Relaxed structures: Pa-3 PdAs2(110) on Fm-3m NaH(100)

2 cells of PdAs2(110) on 9 of NaH(100), with [1-1-1] along [011]; the film is strained by +2.9% and −3.0% in the plane and +0.4% along its normal. The learned potential PET-MAD placed the film on the substrate, for up to three pairs of terminations. DFT then relaxed up to 6 Å on each side of the interface, with the rest of the substrate held and the rest of the film rigid, and the same atoms of each slab alone.

The interface (48 As, 72 H, 72 Na and 24 Pd atoms), relaxed in r2SCAN+rVV10:
216
Lattice="-10.0954 0 0 -3.3651 -10.0954 0 0 0 44.8" pbc="T T F"
H -10.097 -10.091 6.698
H -6.732 -10.091 6.698
H -3.367 -10.091 6.698
Na -11.775 -8.413 6.719
Na -8.41 -8.413 6.719
Na -5.045 -8.413 6.719
H -10.097 -6.726 6.698
H -6.732 -6.726 6.698
H -3.367 -6.726 6.698
Na -11.775 -5.048 6.719
Na -8.41 -5.048 6.719
Na -5.045 -5.048 6.719
H -10.097 -3.361 6.698
H -6.732 -3.361 6.698
H -3.367 -3.361 6.698
Na -8.41 -1.682 6.719
Na -5.045 -1.682 6.719
Na -1.68 -1.682 6.719
Na -13.45 -10.089 9.088
Na -10.085 -10.089 9.088
Na -6.72 -10.089 9.088
H -11.775 -8.406 9.094
H -8.41 -8.406 9.094
H -5.045 -8.406 9.094
Na -10.085 -6.723 9.088
Na -6.72 -6.723 9.088
Na -3.355 -6.723 9.088
H -8.41 -5.041 9.094
H -5.045 -5.041 9.094
H -1.68 -5.041 9.094
Na -10.085 -3.358 9.088
Na -6.72 -3.358 9.088
Na -3.355 -3.358 9.088
H -8.41 -1.676 9.094
H -5.045 -1.676 9.094
H -1.68 -1.676 9.094
Na -11.778 -8.413 11.462
Na -8.413 -8.413 11.462
Na -5.048 -8.413 11.462
H -10.095 -6.73 11.462
H -6.73 -6.73 11.462
H -3.365 -6.73 11.462
Na -8.413 -5.048 11.462
Na -5.048 -5.048 11.462
Na -1.683 -5.048 11.462
H -10.095 -3.365 11.462
H -6.73 -3.365 11.462
H -3.365 -3.365 11.462
Na -8.413 -1.683 11.462
Na -5.048 -1.683 11.462
Na -1.683 -1.683 11.462
H -6.73 0 11.462
H -3.365 0 11.462
H 0 0 11.462
H -11.778 -8.413 13.841
H -8.413 -8.413 13.841
H -5.048 -8.413 13.841
Na -10.095 -6.73 13.841
Na -6.73 -6.73 13.841
Na -3.365 -6.73 13.841
H -8.413 -5.048 13.841
H -5.048 -5.048 13.841
H -1.683 -5.048 13.841
Na -10.095 -3.365 13.841
Na -6.73 -3.365 13.841
Na -3.365 -3.365 13.841
H -8.413 -1.683 13.841
H -5.048 -1.683 13.841
H -1.683 -1.683 13.841
Na -6.73 0 13.841
Na -3.365 0 13.841
Na 0 0 13.841
Na -11.778 -8.413 16.221
Na -8.413 -8.413 16.221
Na -5.048 -8.413 16.221
H -10.095 -6.73 16.221
H -6.73 -6.73 16.221
H -3.365 -6.73 16.221
Na -8.413 -5.048 16.221
Na -5.048 -5.048 16.221
Na -1.683 -5.048 16.221
H -10.095 -3.365 16.221
H -6.73 -3.365 16.221
H -3.365 -3.365 16.221
Na -8.413 -1.683 16.221
Na -5.048 -1.683 16.221
Na -1.683 -1.683 16.221
H -6.73 0 16.221
H -3.365 0 16.221
H 0 0 16.221
H -11.778 -8.413 18.6
H -8.413 -8.413 18.6
H -5.048 -8.413 18.6
Na -10.095 -6.73 18.6
Na -6.73 -6.73 18.6
Na -3.365 -6.73 18.6
H -8.413 -5.048 18.6
H -5.048 -5.048 18.6
H -1.683 -5.048 18.6
Na -10.095 -3.365 18.6
Na -6.73 -3.365 18.6
Na -3.365 -3.365 18.6
H -8.413 -1.683 18.6
H -5.048 -1.683 18.6
H -1.683 -1.683 18.6
Na -6.73 0 18.6
Na -3.365 0 18.6
Na 0 0 18.6
Na -8.411 -8.42 20.892
Na -5.032 -5.105 20.922
H -6.749 -3.338 20.937
Na -8.431 -1.664 20.855
H -6.768 -10.073 21.027
Na -11.741 -8.448 21.022
Na -5.11 -8.434 21.031
H -6.774 -6.74 20.987
H -3.347 -6.743 20.965
Na -8.448 -5.071 21.003
Na -11.738 -4.977 21.017
H -3.386 -3.38 21.026
H -10.037 -3.332 20.981
Na -5.024 -1.638 20.999
H -6.729 -0.021 21.018
H -10.071 -6.757 21.069
Na -1.652 -1.69 21.054
H -10.058 -0.004 21.075
Na -6.57 -3.611 23.081
Na -3.383 -6.663 23.19
H -11.6 -8.453 23.313
H -5.255 -8.426 23.346
H -8.419 -4.996 23.314
H -1.558 -1.711 23.312
H -5.077 -1.618 23.301
H -5.006 -5.131 23.359
H -1.718 -4.978 23.424
Na -10.222 -6.594 23.536
Na -3.375 -3.353 23.532
Na -3.515 -9.919 23.669
Na -3.284 -0.144 23.653
Na -6.682 -6.68 23.936
Na -10.151 -3.381 23.905
Na -6.745 -0.022 23.91
H -8.268 -8.78 24.854
H -8.781 -1.091 24.948
As -6.579 -2.788 25.729
As -3.277 -7.673 25.831
As -9.043 -6.432 26.441
Pd -8.665 -8.887 26.51
As -2.346 -1.445 26.479
Pd -8.336 -1.242 26.563
As -11.477 -6.27 26.749
As -4.834 -1.283 26.705
Pd -5.019 -6.256 26.787
Pd -1.849 -3.82 26.76
As -13.102 -9.441 27.476
As -6.405 -8.184 27.521
As -6.427 -4.368 27.572
As -9.706 -3.149 27.558
Pd -8.576 -5.107 28.637
Pd -1.848 -0.059 28.591
As -9.827 -8.977 28.667
As -3.191 -3.891 28.744
Pd -11.881 -7.606 28.828
As -7.282 -1.156 28.786
As -3.829 -6.212 28.868
Pd -5.228 -2.527 28.851
As -7.265 -7.062 29.565
As -10.624 -2.002 29.561
As -10.616 -5.742 29.885
As -3.89 -0.692 29.873
Pd -8.523 -8.854 30.818
As -4.732 -8.871 30.798
As -8.109 -3.815 30.81
Pd -1.799 -3.803 30.826
As -12.428 -8.901 30.889
Pd -5.216 -6.352 30.871
As -5.711 -3.85 30.91
Pd -8.584 -1.294 30.86
As -9.826 -6.923 31.832
As -3.096 -1.875 31.832
As -3.094 -5.667 31.999
As -6.459 -0.619 31.999
As -7.222 -8.733 32.951
Pd -11.944 -7.627 33.001
As -6.435 -6.441 33.022
Pd -8.531 -5.069 32.965
As -10.588 -3.686 32.951
Pd -5.214 -2.579 33.001
As -9.8 -1.393 33.022
Pd -1.801 -0.021 32.965
As -10.708 -9.59 33.97
As -3.978 -4.543 33.97
As -3.915 -8.335 34.268
As -7.28 -3.287 34.268
Pd -8.562 -8.877 34.993
As -9.07 -6.422 34.979
Pd -1.832 -3.829 34.993
As -2.34 -1.374 34.979
As -11.46 -6.267 35.093
As -4.73 -1.219 35.093
Pd -5.203 -6.343 35.245
Pd -8.568 -1.296 35.245
As -3.19 -9.523 36.316
As -6.555 -4.476 36.316
As -6.492 -8.257 36.409
As -9.858 -3.209 36.409
As -9.932 -8.843 37.096
Pd -12 -7.52 37.076
Pd -8.733 -5.345 37.104
As -3.201 -3.796 37.096
Pd -5.27 -2.472 37.076
Pd -2.002 -0.297 37.104
As -3.855 -6.178 37.405
As -7.22 -1.13 37.405
As -8.086 -7.51 38.134
As -1.356 -2.463 38.134

The strained slab of Pa-3 PdAs2(110) alone (48 As and 24 Pd atoms), relaxed in r2SCAN+rVV10:
72
Lattice="-10.0954 0 0 -3.3651 -10.0954 0 0 0 25.6" pbc="T T F"
As -3.219 -7.807 6.565
As -6.584 -2.759 6.565
As -9.043 -6.53 7.393
As -2.313 -1.482 7.393
Pd -8.581 -8.907 7.632
As -11.52 -6.342 7.578
Pd -4.968 -6.339 7.612
Pd -1.85 -3.859 7.632
Pd -8.333 -1.291 7.612
As -4.789 -1.294 7.578
As -13.113 -9.444 8.382
As -6.357 -8.227 8.437
As -6.383 -4.397 8.382
As -9.722 -3.179 8.437
Pd -8.556 -5.138 9.493
Pd -1.826 -0.091 9.493
As -9.888 -8.953 9.62
As -3.158 -3.905 9.62
Pd -11.93 -7.601 9.709
As -3.865 -6.208 9.727
Pd -5.199 -2.554 9.709
As -7.23 -1.16 9.727
As -7.25 -7.078 10.449
As -10.615 -2.031 10.449
As -10.611 -5.763 10.757
As -3.881 -0.715 10.757
Pd -8.518 -8.868 11.717
As -4.736 -8.881 11.691
As -8.101 -3.833 11.691
Pd -1.787 -3.82 11.717
As -12.436 -8.905 11.787
Pd -5.216 -6.353 11.755
As -5.705 -3.857 11.787
Pd -8.581 -1.305 11.755
As -9.822 -6.938 12.723
As -3.091 -1.891 12.723
As -3.09 -5.682 12.889
As -6.455 -0.635 12.889
As -7.218 -8.749 13.841
As -10.584 -3.701 13.841
Pd -11.94 -7.642 13.891
As -6.431 -6.456 13.912
Pd -8.527 -5.084 13.855
Pd -5.21 -2.594 13.891
As -9.796 -1.408 13.912
Pd -1.797 -0.037 13.855
As -10.704 -9.606 14.86
As -3.974 -4.558 14.86
As -3.911 -8.35 15.158
As -7.276 -3.302 15.158
Pd -8.558 -8.892 15.884
As -9.066 -6.437 15.87
Pd -1.827 -3.844 15.884
As -2.335 -1.389 15.87
As -11.456 -6.282 15.983
As -4.726 -1.235 15.983
Pd -5.199 -6.359 16.135
Pd -8.564 -1.311 16.135
As -3.186 -9.538 17.206
As -6.551 -4.491 17.206
As -6.488 -8.272 17.3
As -9.854 -3.225 17.3
As -9.928 -8.858 17.986
Pd -11.996 -7.535 17.966
Pd -8.729 -5.36 17.994
As -3.197 -3.811 17.986
Pd -5.266 -2.487 17.966
Pd -1.998 -0.313 17.994
As -3.851 -6.193 18.295
As -7.216 -1.145 18.295
As -8.082 -7.526 19.024
As -1.352 -2.478 19.024
